Relaxed point defects in AsP3B4 (I-42m)

Each is one defect in a periodic cell, named by the atoms that it adds and removes. Nearby atoms may have rearranged, and its site needn't be the most stable one. Unless it was free, the lattice is the bulk crystal's, which may come from another functional.

One interstitial As atom (As11B40P30, charge +3), loosely relaxed in r2SCAN:
81
Lattice="4.5971 0 9.1902 -9.1942 4.5971 0 -4.5971 -9.1942 0" pbc="T T T"
As -9.193 -4.61 0.009
P -6.894 -2.324 0.003
P -2.297 -2.329 0
As -9.198 -0.033 0
As -4.6 -0.037 0.004
P -6.908 2.268 0.002
B -5.816 -5.784 1.146
B -12.571 -3.457 1.137
B -10.385 -5.819 1.158
B -8.001 -3.423 1.176
B -3.411 -3.427 1.182
B -10.379 -1.228 1.18
B -5.795 -1.221 1.181
B -1.186 -1.225 1.177
B -8.004 1.144 1.168
B -3.419 1.173 1.166
P -4.585 -6.904 2.131
P -11.473 -4.633 2.275
P -6.902 -4.614 2.292
P -2.262 -4.601 2.274
P -9.176 -2.318 2.289
P -4.597 -2.317 2.289
P -6.894 -0.034 2.293
P -2.337 -0.05 2.264
P -9.186 2.244 2.269
P -4.614 2.265 2.278
B -8.012 3.376 3.336
B -8.139 -5.695 3.377
B -3.462 -5.691 3.412
B -10.269 -3.536 3.385
B -5.733 -3.483 3.4
B -1.092 -3.514 3.426
B -8.089 -1.125 3.419
B -3.498 -1.141 3.427
B -5.696 1.061 3.41
B -1.169 1.1 3.357
P -4.632 -6.942 4.53
As -2.128 -6.906 4.61
P -9.2 -4.619 4.602
P -4.605 -4.491 4.6
As -6.91 -2.314 4.6
As -2.309 -2.343 4.59
As 0.003 -0.204 4.599
P -4.615 -0.054 4.589
P -9.169 -0.008 4.595
As -6.867 2.242 4.591
As -2.494 2.283 4.608
B -3.434 -8.083 5.833
B -5.726 -5.709 5.799
B -1.053 -5.685 5.814
B -8.096 -3.51 5.772
B -3.481 -3.495 5.804
B 1.116 -3.511 5.78
B -5.715 -1.143 5.778
B -3.545 1.028 5.81
B -5.702 3.456 5.767
B -1.186 -1.218 5.862
P -6.929 -4.599 6.918
P -2.29 -4.616 6.904
P 0.007 -2.351 6.921
P -9.174 -2.321 6.911
P -4.602 -2.316 6.902
P -6.893 -0.027 6.892
P -2.321 -0.041 6.918
P 2.336 -0.046 6.92
P -4.614 2.264 6.907
P -4.592 -6.914 7.02
B -1.181 -8.023 8.02
B -3.389 -5.785 8.046
B -5.778 -3.425 8.015
B -1.196 -3.433 8.03
B -7.992 -1.212 8.02
B -3.421 -1.226 8.032
B 1.185 -1.22 8.023
B -1.218 1.147 8.039
B -5.799 1.157 8.021
B -3.417 3.361 8.014
P -2.298 -6.927 9.186
As 0.01 -4.614 9.184
P -6.875 -2.317 9.176
As -4.6 4.553 9.18

One interstitial As atom (As11B40P30, charge -1), loosely relaxed in r2SCAN:
81
Lattice="4.5971 0 9.1902 -9.1942 4.5971 0 -4.5971 -9.1942 0" pbc="T T T"
P -11.522 -2.306 0.023
As -0.031 -0.064 0.068
As -9.189 0.05 0.058
B -1.58 -1.035 1.035
B -7.674 1.079 1.1
B -3.432 -8.001 1.22
B -5.838 -5.814 1.179
B -10.371 -5.748 1.18
B -3.469 -3.457 1.167
B -7.999 -3.392 1.173
B -10.408 -1.202 1.206
B -5.757 -1.247 1.168
B -3.499 1.237 1.173
As -0.922 -2.654 1.991
P -8.204 2.694 1.983
P -4.674 -6.947 2.302
P -2.438 -4.722 2.329
P -6.918 -4.604 2.296
P -11.386 -4.483 2.333
P -9.154 -2.259 2.292
P -4.615 -2.344 2.289
P -6.782 -0.058 2.306
P -2.453 0.051 2.292
P -4.631 2.333 2.302
B -3.607 -5.79 3.426
B -8.101 -5.702 3.424
B -5.736 -3.505 3.419
B -10.215 -3.414 3.422
B -8.072 -1.07 3.398
B -3.563 -1.125 3.424
B -5.685 1.109 3.442
B -1.168 1.053 3.39
B -1.397 -3.662 3.595
B -7.839 3.607 3.562
As -2.301 -6.904 4.576
P -9.183 -4.59 4.61
P -4.646 -4.618 4.603
P -0.025 -4.597 4.58
As -6.917 -2.295 4.602
P -4.62 -0.01 4.619
P -0.01 -0.04 4.556
As -2.32 2.273 4.598
As -2.42 -2.314 4.653
As -6.832 2.294 4.674
B -3.485 -8.102 5.736
B -1.154 -1.136 5.726
B -5.734 -5.721 5.779
B -1.119 -5.714 5.778
B -8.097 -3.496 5.794
B -3.588 -3.505 5.823
B 1.072 -3.486 5.763
B -5.741 -1.108 5.793
B -3.507 1.089 5.785
B -5.662 3.487 5.823
P -4.565 -6.907 6.839
P -0.069 -2.308 6.836
P -0.028 -6.917 6.908
P -6.915 -4.613 6.916
P -2.328 -4.602 6.883
P -4.648 -2.304 6.925
P -6.926 -0.002 6.902
P -2.305 -0.015 6.867
P 2.287 -0.014 6.881
P -4.583 2.291 6.921
B 1.094 -1.207 7.912
B -1.142 1.18 7.917
B -1.214 -8.025 8.033
B -3.418 -5.799 7.996
B -5.826 -3.406 8.042
B -1.231 -3.411 7.992
B -8.033 -1.203 8.023
B -3.427 -1.189 8.009
B -5.819 1.212 8.021
B -3.402 3.369 8.041
P 2.138 -2.29 9.082
P -2.172 2.277 9.099
P -2.335 -6.912 9.186
As -4.585 -4.583 9.183
As -0.059 -4.625 9.178
P -2.306 -2.298 9.176
As -0.021 -0.011 9.153

One interstitial As atom (As11B40P30, charge -3), loosely relaxed in r2SCAN:
81
Lattice="4.5971 0 9.1902 -9.1942 4.5971 0 -4.5971 -9.1942 0" pbc="T T T"
P -6.922 -6.889 0.008
As -9.15 -4.543 0.004
As -0.073 -0.035 0.011
As -4.639 0.053 0.014
P -6.81 2.411 0.047
As -10.162 0.313 0.328
B -3.487 -8.048 1.181
B -5.828 -5.793 1.186
B -10.321 -5.696 1.192
B -3.496 -3.401 1.199
B -7.983 -3.342 1.158
B -5.802 -1.169 1.189
B -1.271 -1.216 1.164
B -3.428 1.212 1.198
B -10.673 -1.336 1.282
B -7.709 1.432 1.423
P -9.207 -2.242 2.246
P -4.648 -6.915 2.306
P -11.494 -4.585 2.292
P -6.914 -4.571 2.305
P -4.634 -2.286 2.318
P -2.329 -0.009 2.306
P -9.22 2.27 2.268
P -4.584 2.327 2.325
P -2.459 -4.637 2.383
P -6.808 0.059 2.387
B -8.098 -5.687 3.441
B -10.317 -3.464 3.404
B -5.745 -3.478 3.435
B -1.176 -3.532 3.387
B -8.112 -1.061 3.392
B -3.517 -1.112 3.434
B 1.101 -1.102 3.391
B -1.142 1.088 3.424
B -3.622 -5.723 3.481
B -5.641 1.117 3.499
As -2.329 -6.889 4.585
P -9.225 -4.593 4.607
P -4.665 -4.603 4.632
P -0.054 -4.596 4.556
As -6.932 -2.28 4.599
As -2.312 -2.316 4.581
P -4.573 -0.001 4.649
P 0.027 -0.005 4.561
As -6.902 2.302 4.598
As -2.318 2.288 4.63
B 1.043 -3.502 5.718
B -1.065 -1.12 5.695
B -3.516 -8.079 5.772
B -5.752 -5.698 5.821
B -1.144 -5.705 5.758
B -8.124 -3.489 5.789
B -3.534 -3.5 5.774
B -5.726 -1.093 5.797
B -3.487 1.069 5.838
B -5.727 3.483 5.815
P -6.998 -0.015 6.828
P -2.201 -0.05 6.816
P -4.599 -6.876 6.906
P -0.051 -6.906 6.891
P -6.934 -4.608 6.927
P -2.307 -4.604 6.881
P -4.609 -2.292 6.908
P -0.012 -2.301 6.859
P 2.26 0.002 6.896
P -4.626 2.243 6.967
B -3.174 -1.413 7.799
B -6.102 1.29 7.883
B -1.244 -8.005 8.019
B -3.413 -5.776 8.011
B -1.149 -3.47 7.99
B -5.81 -3.403 8.033
B -8.044 -1.242 7.993
B 1.071 -1.12 7.997
B -1.21 1.232 8.023
B -3.444 3.387 8.063
P -2.199 -2.357 9.147
As -3.471 0.058 9.114
As -0.002 -4.645 9.182
P -6.989 -2.376 9.184
P 2.127 -2.215 9.161

One interstitial As atom (As11B40P30, charge +2, atomic moments summing to 0.5 μB), loosely relaxed in r2SCAN:
81
Lattice="4.5971 0 9.1902 -9.1942 4.5971 0 -4.5971 -9.1942 0" pbc="T T T"
P -6.864 -6.936 0.018
As -9.175 -4.616 0.014
P -6.886 -2.33 0.002
As -4.595 -0.048 0.001
B -10.396 -5.818 1.145
B -12.557 -3.47 1.119
B -5.775 -5.813 1.164
B -7.994 -3.426 1.188
B -3.402 -3.436 1.18
B -10.37 -1.228 1.176
B -5.794 -1.223 1.182
B -1.18 -1.241 1.167
B -8.004 1.149 1.171
B -3.416 1.16 1.162
P -4.546 -6.936 2.15
P -4.637 2.26 2.246
P -11.471 -4.637 2.275
P -6.886 -4.633 2.296
P -2.254 -4.603 2.275
P -9.183 -2.323 2.301
P -4.593 -2.32 2.283
P -2.335 -0.063 2.256
P -6.897 -0.036 2.295
P -9.178 2.254 2.282
B -8.186 -5.682 3.343
B -1.116 1.03 3.314
B -3.434 -5.726 3.399
B -10.299 -3.515 3.403
B -5.732 -3.477 3.404
B -1.087 -3.514 3.423
B -3.497 -1.15 3.425
B -8.092 -1.128 3.421
B -5.701 1.061 3.409
B -8.021 3.396 3.358
P -5.088 -6.585 4.454
As -2.633 2.19 4.484
As -2.235 -6.919 4.617
P -9.22 -4.613 4.594
P -4.544 -4.444 4.566
As -6.914 -2.319 4.599
As -2.283 -2.329 4.592
P -4.626 -0.072 4.587
As 0.036 -0.102 4.614
P -9.178 -0.019 4.598
As -6.873 2.246 4.59
B -3.428 -8.081 5.847
B -1.074 -5.716 5.788
B -8.094 -3.523 5.763
B -3.453 -3.486 5.822
B 1.115 -3.519 5.775
B -5.719 -1.154 5.782
B -1.147 -1.194 5.836
B -3.556 1.009 5.823
B -5.703 3.451 5.771
B -5.607 -5.665 6.023
P -6.923 -4.597 6.93
P -2.272 -4.631 6.912
P -9.181 -2.332 6.901
P -4.59 -2.315 6.906
P 0.012 -2.347 6.912
P -6.894 -0.033 6.891
P -2.293 -0.038 6.909
P 2.335 -0.042 6.917
P -4.617 2.26 6.907
P -4.518 -6.934 7.049
B -1.17 -8.038 8.026
B -5.765 -3.417 8.026
B -1.181 -3.438 8.028
B -7.99 -1.224 8.013
B -3.404 -1.218 8.03
B 1.196 -1.226 8.017
B -5.799 1.149 8.021
B -1.198 1.151 8.043
B -3.417 3.348 8.01
B -3.352 -5.799 8.084
As 0.017 -4.626 9.186
P -6.865 -2.319 9.176
P 2.299 -2.337 9.186
As -4.591 -0.034 9.189
P -2.309 2.261 9.186
As -4.591 4.542 9.178

P in place of one B atom (As10B39P31, charge +2), loosely relaxed in r2SCAN:
80
Lattice="4.5971 0 9.1902 -9.1942 4.5971 0 -4.5971 -9.1942 0" pbc="T T T"
As -9.179 -4.594 0
B -10.356 -5.819 1.165
B -5.818 -5.766 1.161
P -12.599 -3.415 1.166
B -8.001 -3.397 1.174
B -3.415 -3.409 1.179
B -10.364 -1.169 1.188
B -5.788 -1.195 1.177
B -1.217 -1.225 1.198
B -7.993 1.189 1.181
B -3.403 1.181 1.171
P -6.904 -4.581 2.301
P -2.301 -4.589 2.291
P -9.182 -2.297 2.293
P -4.597 -2.299 2.293
P -6.888 -0.006 2.295
P -2.307 -0.007 2.294
P -9.19 2.281 2.294
P -4.576 2.28 2.299
P -4.704 -6.799 2.395
P -11.39 -4.715 2.403
B -8.086 -5.704 3.417
B -3.48 -5.68 3.439
B -10.276 -3.48 3.44
B -5.703 -3.485 3.417
B -1.109 -3.495 3.418
B -8.087 -1.103 3.418
B -3.493 -1.114 3.416
B 1.087 -1.132 3.44
B -5.699 1.098 3.414
B -1.131 1.087 3.437
As -2.301 -6.9 4.6
P -9.177 -4.602 4.606
P -4.598 -4.581 4.604
As -6.892 -2.296 4.591
As -2.296 -2.301 4.589
P -9.194 -0.003 4.588
P -4.591 -0.007 4.587
P -0.002 -0.004 4.602
As -6.885 2.279 4.603
As -2.307 2.303 4.609
B -3.499 -8.087 5.769
B -5.697 -5.704 5.775
B -1.11 -5.701 5.768
B -8.078 -3.489 5.773
B -3.48 -3.488 5.772
B 1.096 -3.493 5.771
B -5.7 -1.107 5.766
B -1.111 -1.114 5.772
B -3.49 1.091 5.771
B -5.702 3.488 5.772
P -4.596 -6.898 6.891
P -6.887 -4.594 6.881
P -2.295 -4.597 6.888
P -9.191 -2.3 6.874
P -4.574 -2.291 6.874
P -0.001 -2.301 6.888
P -6.886 0.013 6.871
P -2.291 -0.003 6.888
P 2.285 -0.007 6.873
P -4.594 2.282 6.876
B -1.219 -7.981 7.981
B -3.407 -5.789 8.005
B -5.758 -3.414 7.986
B -1.197 -3.404 8.007
B -8.021 -1.166 7.982
B -3.397 -1.192 8.009
B 1.186 -1.195 8.008
B -5.789 1.192 8.01
B -1.188 1.189 8.008
B -3.38 3.378 7.987
P -6.788 -2.188 9.073
As -4.708 4.483 9.075
P -2.309 -6.897 9.185
As -0.003 -4.589 9.186
P -2.293 -2.296 9.185
P 2.284 -2.315 9.18
As -4.578 0.012 9.18
As 0 -0.006 9.186
P -2.29 2.284 9.189

As in place of one B atom (As11B39P30, charge +2), loosely relaxed in r2SCAN:
80
Lattice="4.5971 0 9.1902 -9.1942 4.5971 0 -4.5971 -9.1942 0" pbc="T T T"
As -9.179 -4.591 0.004
P -6.883 2.287 0
B -10.343 -5.83 1.171
B -5.831 -5.757 1.166
As -12.597 -3.419 1.161
B -8.005 -3.39 1.175
B -3.422 -3.414 1.178
B -10.355 -1.156 1.182
B -5.788 -1.195 1.178
B -1.224 -1.236 1.196
B -7.986 1.193 1.182
B -3.399 1.175 1.17
P -6.912 -4.573 2.301
P -2.304 -4.59 2.288
P -9.185 -2.295 2.293
P -4.599 -2.301 2.292
P -6.887 -0.005 2.295
P -2.306 -0.009 2.292
P -9.188 2.279 2.292
P -4.566 2.272 2.299
P -4.743 -6.768 2.427
P -11.356 -4.755 2.441
B -8.085 -5.703 3.42
B -3.487 -5.672 3.447
B -5.705 -3.483 3.419
B -1.109 -3.496 3.415
B -8.087 -1.102 3.418
B -3.492 -1.116 3.413
B 1.089 -1.141 3.447
B -5.697 1.096 3.415
B -1.141 1.09 3.446
B -10.268 -3.483 3.451
As -2.306 -6.902 4.6
P -9.171 -4.601 4.615
P -4.598 -4.574 4.61
As -6.893 -2.294 4.593
As -2.293 -2.302 4.584
P -9.196 -0.004 4.587
P -4.589 -0.01 4.584
P -0.004 -0.003 4.601
As -6.885 2.274 4.608
As -2.313 2.303 4.618
B -3.506 -8.087 5.767
B -5.698 -5.701 5.779
B -1.111 -5.704 5.767
B -8.073 -3.489 5.777
B -3.475 -3.484 5.771
B 1.095 -3.493 5.769
B -5.698 -1.107 5.764
B -1.111 -1.115 5.769
B -3.495 1.087 5.772
B -5.702 3.487 5.773
P -4.597 -6.896 6.893
P -6.885 -4.591 6.885
P -2.295 -4.598 6.888
P -9.191 -2.302 6.873
P -4.563 -2.288 6.868
P -0.002 -2.302 6.887
P -6.887 0.019 6.864
P -2.289 -0.002 6.887
P 2.275 -0.006 6.867
P -4.593 2.275 6.872
B -1.229 -7.984 7.972
B -3.408 -5.788 8.007
B -5.744 -3.408 7.976
B -1.198 -3.405 8.007
B -8.018 -1.157 7.971
B -3.393 -1.189 8.009
B 1.183 -1.197 8.007
B -5.79 1.194 8.01
B -1.187 1.189 8.009
B -3.382 3.372 7.981
P -6.752 -2.149 9.032
As -4.743 4.45 9.043
P -2.309 -6.898 9.186
As -0.005 -4.592 9.186
P -2.292 -2.296 9.186
P 2.275 -2.323 9.182
As -4.567 0.023 9.18
As 0 -0.008 9.186

As in place of one B atom (As11B39P30, charge +1, atomic moments summing to 0.4 μB), loosely relaxed in r2SCAN:
80
Lattice="4.5971 0 9.1902 -9.1942 4.5971 0 -4.5971 -9.1942 0" pbc="T T T"
As -3.423 -8.007 1.167
B -10.334 -5.831 1.168
B -5.844 -5.75 1.172
B -8.012 -3.385 1.177
B -3.428 -3.419 1.179
B -10.356 -1.153 1.18
B -5.788 -1.196 1.175
B -1.222 -1.241 1.19
B -7.979 1.201 1.181
B -3.391 1.167 1.171
P -6.92 -4.57 2.298
P -2.302 -4.593 2.291
P -9.192 -2.289 2.293
P -4.601 -2.303 2.294
P -6.886 -0.005 2.295
P -2.295 -0.017 2.293
P -9.181 2.288 2.292
P -4.564 2.27 2.295
P -11.331 -4.766 2.441
P -4.79 -6.72 2.479
B -8.09 -5.704 3.42
B -10.265 -3.484 3.449
B -5.708 -3.486 3.419
B -1.102 -3.493 3.409
B -8.087 -1.104 3.416
B -3.492 -1.119 3.409
B 1.097 -1.136 3.444
B -5.697 1.096 3.414
B -3.491 -5.661 3.455
B -1.154 1.093 3.453
As -2.302 -6.898 4.592
P -9.172 -4.599 4.615
P -4.594 -4.569 4.616
As -6.891 -2.297 4.592
As -2.286 -2.301 4.578
P -9.193 -0.002 4.586
P -4.593 -0.017 4.581
P -0.004 0 4.592
As -6.889 2.275 4.605
As -2.322 2.298 4.62
B -3.506 -8.085 5.76
B -5.7 -5.702 5.775
B -1.105 -5.707 5.767
B -8.069 -3.494 5.781
B -3.469 -3.478 5.771
B 1.097 -3.492 5.77
B -5.7 -1.11 5.767
B -1.109 -1.111 5.766
B -3.506 1.084 5.772
B -5.705 3.488 5.773
P -4.596 -6.894 6.89
P -6.878 -4.598 6.89
P -2.291 -4.6 6.887
P -9.189 -2.306 6.88
P -4.561 -2.291 6.87
P -0.003 -2.301 6.887
P -6.891 0.017 6.868
P -2.292 -0.003 6.887
P 2.275 -0.003 6.865
P -4.597 2.274 6.874
B -1.227 -7.992 7.972
B -3.402 -5.79 8.007
B -5.737 -3.41 7.972
B -1.195 -3.408 8.01
B -8.013 -1.161 7.974
B -3.398 -1.185 8.012
B 1.184 -1.198 8.007
B -5.795 1.193 8.014
B -1.187 1.189 8.007
B -3.382 3.365 7.974
P -6.73 -2.148 9.021
As -4.751 4.426 9.021
P -2.303 -6.902 9.187
As -4.579 -4.595 9.188
As -0.008 -4.604 9.188
P -2.295 -2.296 9.184
P 2.271 -2.326 9.187
As -4.567 0.029 9.186
As 0.001 -0.008 9.183
P -2.279 2.293 9.186

B in place of one P atom (As20B81P59, charge -2), relaxed in r2SCAN:
160
Lattice="9.1942 4.5971 -9.1902 4.5971 -9.1942 -9.1902 -4.5971 9.1942 -9.1902" pbc="T T T"
B 8.184 5.609 -24.065
As 6.929 2.335 -22.959
As 6.932 6.862 -22.99
B 8.182 3.586 -21.885
B 5.713 1.12 -21.807
B 10.301 1.119 -21.798
B 5.717 5.707 -21.799
P 6.895 0.008 -20.68
P 11.487 0.007 -20.68
P 4.602 2.301 -20.679
P 9.184 2.332 -20.71
P 6.928 4.588 -20.709
P 4.604 6.892 -20.682
B 10.389 -1.192 -19.556
B 3.407 1.196 -19.557
B 8.01 1.207 -19.572
B 5.803 3.415 -19.573
B 3.408 5.791 -19.559
B 8.001 5.791 -19.57
B 5.789 8.003 -19.558
P 11.494 -2.299 -18.372
As 0 0.001 -18.368
As 4.59 -0.001 -18.372
As 9.191 0.007 -18.387
P 2.295 2.296 -18.374
P 6.896 2.301 -18.387
As 4.601 4.593 -18.386
P 6.899 6.892 -18.385
As 4.601 9.198 -18.373
B 10.4 -3.412 -17.188
B 3.39 -1.183 -17.188
B 8.006 -1.192 -17.202
B 1.194 1.194 -17.19
B 5.79 1.196 -17.204
B 10.391 1.19 -17.203
B 3.406 3.406 -17.203
B 8.004 3.407 -17.207
B 1.194 5.787 -17.201
B 5.789 5.791 -17.205
B 3.403 8.005 -17.202
B 5.779 10.4 -17.187
B 3.403 12.598 -17.191
P 4.588 -2.297 -16.078
P 9.201 -2.298 -16.078
P 6.894 0 -16.083
P 4.59 2.294 -16.078
P 9.194 2.298 -16.084
P 2.294 4.591 -16.077
P 6.894 4.596 -16.084
P 4.595 6.895 -16.082
P 2.302 9.201 -16.078
P 11.525 -4.587 -16.05
P 2.265 -0.009 -16.049
P -0.009 2.267 -16.049
P 4.605 11.526 -16.049
B 10.313 -5.704 -14.962
B 3.478 -3.481 -14.953
B 8.092 -3.492 -14.962
B 5.7 -1.105 -14.962
B 10.313 -1.117 -14.953
B 3.479 1.108 -14.962
B 8.091 1.104 -14.962
B 1.109 3.477 -14.961
B 5.7 3.49 -14.964
B 3.49 5.701 -14.963
B 8.086 5.704 -14.964
B 1.107 8.09 -14.963
B 5.699 8.091 -14.962
B 3.488 10.314 -14.962
B 1.01 -1.011 -14.874
P 4.59 -4.591 -13.786
P 9.205 -4.596 -13.785
As 2.262 -2.264 -13.8
As 6.895 -2.298 -13.786
B 0 0 -13.786
P 4.586 -0.001 -13.785
P 9.201 -0.006 -13.787
As 2.264 2.263 -13.769
As 6.893 2.297 -13.785
P 0.001 4.587 -13.785
P 4.591 4.591 -13.783
As 2.298 6.896 -13.783
As 6.892 6.898 -13.784
P 0.006 9.201 -13.783
P 4.595 9.205 -13.784
B 1.012 1.011 -12.696
B 3.489 -5.7 -12.605
B 8.091 -5.698 -12.608
B 5.701 -3.49 -12.606
B 3.478 -1.109 -12.608
B 8.091 -1.107 -12.607
B 5.701 1.102 -12.608
B 10.302 1.104 -12.606
B -1.107 3.479 -12.607
B 3.48 3.479 -12.617
B 8.087 3.49 -12.606
B 1.104 5.701 -12.608
B 5.701 5.702 -12.608
B -1.104 8.091 -12.608
B 3.492 8.092 -12.608
P 4.594 -6.894 -11.485
P 6.894 -4.596 -11.485
P 4.589 -2.295 -11.491
P 2.265 0.009 -11.519
P 6.896 -0.002 -11.486
P 0.01 2.266 -11.52
P 4.591 2.296 -11.49
P 9.196 2.298 -11.485
P -2.294 4.591 -11.49
P 2.297 4.59 -11.49
P 6.894 4.597 -11.484
P 0 6.896 -11.486
P 4.596 6.897 -11.486
P -2.298 9.195 -11.484
B 5.79 -5.789 -10.364
B 3.406 -3.406 -10.367
B 1.194 -1.194 -10.38
B 5.787 -1.195 -10.369
B 3.391 1.182 -10.382
B 8.001 1.192 -10.365
B 1.184 3.391 -10.382
B 5.787 3.401 -10.367
B -1.196 5.79 -10.366
B 3.404 5.785 -10.368
B 8.003 5.787 -10.363
B -3.406 8.004 -10.363
B 1.192 8.007 -10.368
As 4.592 -4.601 -9.183
P 2.295 -2.295 -9.195
P 6.896 -2.299 -9.189
As 0 0.001 -9.201
As 4.593 0.004 -9.196
P 2.297 2.296 -9.196
P 6.899 2.302 -9.184
As 0.002 4.592 -9.196
As 4.602 4.6 -9.182
P -2.301 6.897 -9.182
P 2.298 6.897 -9.189
B 3.415 -5.802 -7.997
B 3.405 -1.192 -8.015
B 1.19 1.191 -8.016
B 5.788 1.192 -8.013
B -1.196 3.408 -8.013
B 3.405 3.403 -8.014
B 1.188 5.791 -8.012
P 2.3 -4.602 -6.89
P 4.598 -2.298 -6.892
P 2.299 0.002 -6.894
P -0.002 2.3 -6.893
P 4.603 2.304 -6.888
P -2.302 4.603 -6.889
P 2.298 4.598 -6.892
B 3.495 -3.494 -5.772
B 1.108 -1.106 -5.774
B 3.493 1.108 -5.774
B 1.103 3.494 -5.771
As 2.301 -2.3 -4.595
P 0 0 -4.594
As 2.3 2.302 -4.594
B 1.107 1.109 -3.416

B in place of one As atom (As19B81P60, charge -2), relaxed in r2SCAN:
160
Lattice="9.1942 4.5971 -9.1902 4.5971 -9.1942 -9.1902 -4.5971 9.1942 -9.1902" pbc="T T T"
B 8.087 5.706 -24.165
As 6.896 2.302 -22.984
As 6.899 6.893 -22.979
B 5.704 1.11 -21.8
B 10.306 1.103 -21.798
B 8.09 3.492 -21.803
B 5.703 5.705 -21.8
P 6.895 0 -20.678
P 4.592 2.295 -20.676
P 9.196 2.297 -20.68
P 6.894 4.594 -20.678
P 4.595 6.895 -20.677
P 6.888 9.203 -20.674
B 3.394 1.194 -19.561
B 8.007 1.188 -19.558
B 5.788 3.401 -19.559
B 3.404 5.786 -19.558
B 7.999 5.79 -19.56
B 5.784 8.005 -19.556
B 10.412 -1.215 -19.55
P 11.538 -2.341 -18.385
As 4.585 -0.002 -18.38
As 9.207 -0.01 -18.382
P 2.256 2.253 -18.374
P 6.896 2.295 -18.379
As 4.585 4.583 -18.377
P 6.89 6.895 -18.379
As 4.593 9.206 -18.378
B 1.061 1.06 -17.337
B 3.535 12.73 -17.336
B 10.4 -3.4 -17.2
B 3.391 -1.197 -17.2
B 8.005 -1.192 -17.202
B 5.786 1.187 -17.204
B 10.39 1.192 -17.201
B 3.382 3.379 -17.21
B 8.002 3.404 -17.201
B 1.191 5.788 -17.202
B 5.783 5.784 -17.202
B 3.404 8.005 -17.202
B 5.79 10.398 -17.199
P 11.536 -4.601 -16.127
P 4.589 -2.297 -16.083
P 9.2 -2.3 -16.084
P 2.255 0.005 -16.127
P 6.896 -0.001 -16.082
P 0.006 2.255 -16.127
P 4.588 2.293 -16.085
P 9.196 2.298 -16.08
P 2.295 4.587 -16.084
P 6.893 4.595 -16.079
P 4.594 6.895 -16.08
P 2.299 9.206 -16.084
P 6.89 9.198 -16.083
P 4.589 11.536 -16.127
B 10.322 -5.691 -14.985
B 3.491 -3.495 -14.958
B 8.09 -3.489 -14.964
B 1.107 -1.109 -14.976
B 5.701 -1.109 -14.964
B 10.3 -1.102 -14.958
B 3.469 1.095 -14.985
B 8.087 1.106 -14.96
B 1.095 3.47 -14.983
B 5.699 3.485 -14.962
B 3.49 5.698 -14.96
B 8.088 5.701 -14.957
B 1.104 8.095 -14.961
B 5.705 8.086 -14.96
B 3.501 10.322 -14.984
P 4.594 -4.606 -13.774
P 9.202 -4.599 -13.794
As 2.293 -2.294 -13.789
As 6.894 -2.298 -13.784
P 0 0 -13.796
P 4.588 0.002 -13.795
P 9.195 0.009 -13.775
As 2.296 2.297 -13.794
As 6.898 2.303 -13.78
P -0.001 4.589 -13.794
P 4.605 4.598 -13.776
P 9.193 4.597 -13.772
As 2.296 6.898 -13.784
As 6.896 6.894 -13.774
P -0.01 9.195 -13.776
P 4.596 9.204 -13.794
B 3.502 -5.725 -12.585
B 8.092 -5.702 -12.611
B 5.705 -3.493 -12.606
B 3.49 -1.107 -12.61
B 8.085 -1.104 -12.606
B 1.103 1.107 -12.612
B 5.698 1.107 -12.612
B 10.288 1.128 -12.586
B -1.113 3.496 -12.607
B 3.489 3.489 -12.609
B 8.085 3.49 -12.594
B 1.099 5.704 -12.609
B 5.724 5.693 -12.586
B -1.129 8.1 -12.586
B 3.496 8.09 -12.609
P 2.303 -4.605 -11.483
P 6.893 -4.603 -11.484
P 4.597 -2.297 -11.487
P 2.298 0.004 -11.489
P 6.896 0.006 -11.485
P -0.003 2.302 -11.489
P 4.6 2.304 -11.486
P 2.296 4.599 -11.488
P -0.012 6.899 -11.485
P 4.607 6.894 -11.485
P 4.591 -6.938 -11.441
P 9.198 2.342 -11.441
P 6.938 4.604 -11.441
P -2.343 9.189 -11.441
B 5.794 -5.803 -10.369
B 3.409 -3.407 -10.366
B 1.194 -1.192 -10.37
B 5.789 -1.189 -10.368
B 3.405 1.197 -10.369
B 7.996 1.206 -10.37
B 1.186 3.411 -10.367
B 5.8 3.404 -10.37
B -1.219 5.812 -10.36
B 3.406 5.789 -10.368
B 1.19 8.002 -10.368
B 8.134 5.659 -10.233
B -3.538 8.134 -10.232
As 4.598 -4.607 -9.189
P 2.302 -2.297 -9.19
P 6.895 -2.298 -9.189
As -0.001 0.001 -9.19
As 4.607 0.015 -9.188
P 2.296 2.304 -9.189
P 6.938 2.344 -9.183
As -0.015 4.609 -9.191
As 4.607 4.601 -9.19
P -2.345 6.939 -9.195
P 2.297 6.896 -9.19
B 3.403 -5.8 -8.009
B 3.409 -1.185 -8.013
B 1.191 1.195 -8.01
B 5.81 1.219 -8.02
B -1.197 3.407 -8.01
B 3.407 3.411 -8.014
B 1.189 5.79 -8.011
P 2.302 -4.6 -6.893
P 4.596 -2.296 -6.89
P 2.299 0.003 -6.889
P -0.005 2.3 -6.889
P 4.604 2.305 -6.894
P 2.296 4.598 -6.891
B 3.488 -3.489 -5.77
B 1.105 -1.103 -5.767
B 3.493 1.113 -5.773
B 1.107 3.49 -5.769
As 2.295 -2.296 -4.585
As 2.294 2.295 -4.589
B 1.107 1.108 -3.404
B 0.001 0 0
